Relaxed surfaces of Bi2Th (P4/nmm)

Miller indices refer to the conventional cell with roughly a = 4.5 Å, c = 9.2 Å. A slab's termination, or an adsorbate's site, needn't be the most stable one. Unless it was free, the lattice is the bulk crystal's, which may come from another functional.

A (001) slab (8 Bi and 4 Th atoms), relaxed in r2SCAN+rVV10:
12
Lattice="4.5192 0 0 0 4.5192 0 0 0 31.7117" pbc="T T F"
Bi 3.389 3.389 7.772
Th 1.13 1.13 8.644
Bi 3.389 1.13 11.21
Bi 1.13 3.389 11.21
Th 3.389 3.389 13.798
Bi 1.13 1.13 14.568
Bi 3.389 3.389 17.143
Th 1.13 1.13 17.914
Bi 3.389 1.13 20.502
Bi 1.13 3.389 20.502
Th 3.389 3.389 23.067
Bi 1.13 1.13 23.939

A (111) slab (20 Bi and 10 Th atoms), relaxed in r2SCAN+rVV10:
30
Lattice="6.3912 0 0 3.1956 9.8541 0 0 0 29.0434" pbc="T T F"
Bi 3.196 2.607 7.907
Th 6.391 2.025 8.211
Bi 4.823 8.855 8.373
Bi 7.96 8.855 8.373
Bi 6.391 5.172 8.865
Th 3.196 5.697 9.218
Th 3.196 0.876 10.817
Bi 6.391 1.647 11.259
Bi 4.786 7.803 11.385
Bi 7.996 7.803 11.385
Bi 3.196 4.031 11.915
Th 6.391 4.84 12.161
Th 3.196 9.685 13.89
Bi 3.196 0.613 14.107
Bi 4.797 6.745 14.522
Bi 7.986 6.745 14.522
Bi 6.391 3.024 14.937
Th 3.196 3.805 15.153
Th 6.391 8.65 16.882
Bi 3.196 9.459 17.128
Bi 4.786 5.687 17.658
Bi 7.996 5.687 17.658
Bi 3.196 1.989 17.785
Th 6.391 2.76 18.226
Th 3.196 7.793 19.826
Bi 6.391 8.318 20.179
Bi 1.569 4.635 20.67
Bi 4.823 4.635 20.67
Th 3.196 1.611 20.832
Bi 6.391 1.029 21.136

A (110) slab (40 Bi and 20 Th atoms), relaxed in r2SCAN+rVV10:
60
Lattice="6.3912 0 0 0 18.6431 0 0 0 31.5979" pbc="T T F"
Bi 1.598 0 7.965
Bi 4.793 0 7.965
Bi 3.196 5.946 9.257
Bi 0 12.697 9.257
Bi 0 3.241 9.398
Bi 3.196 15.402 9.398
Th 3.196 2.634 9.594
Th 0 16.009 9.594
Th 0 6.469 9.653
Th 3.196 12.174 9.653
Bi 1.598 9.322 10.682
Bi 4.793 9.322 10.682
Bi 1.598 0 11.043
Bi 4.793 0 11.043
Th 3.196 6.76 12.523
Th 0 11.883 12.523
Th 0 2.581 12.656
Bi 3.196 3.418 12.689
Bi 0 5.893 12.674
Bi 3.196 12.75 12.674
Bi 0 15.225 12.689
Th 3.196 16.062 12.656
Bi 1.598 9.322 14.017
Bi 4.793 9.322 14.017
Bi 1.598 0 14.329
Bi 4.793 0 14.329
Bi 3.196 5.928 15.726
Bi 0 12.715 15.726
Th 3.196 2.567 15.83
Th 0 6.754 15.768
Th 3.196 11.889 15.768
Th 0 16.076 15.83
Bi 0 3.393 15.872
Bi 3.196 15.25 15.872
Bi 1.598 9.322 17.268
Bi 4.793 9.322 17.268
Bi 1.598 0 17.581
Bi 4.793 0 17.581
Bi 3.196 3.429 18.924
Bi 0 5.903 18.909
Th 3.196 6.741 18.942
Th 0 11.903 18.942
Bi 3.196 12.74 18.909
Bi 0 15.214 18.924
Th 0 2.562 19.074
Th 3.196 16.081 19.074
Bi 1.598 9.322 20.555
Bi 4.793 9.322 20.555
Bi 1.598 0 20.916
Bi 4.793 0 20.916
Th 3.196 2.853 21.945
Th 0 15.79 21.945
Th 0 6.688 22.004
Th 3.196 11.955 22.004
Bi 3.196 6.081 22.2
Bi 0 12.562 22.2
Bi 0 3.375 22.341
Bi 3.196 15.268 22.341
Bi 1.598 9.322 23.633
Bi 4.793 9.322 23.633
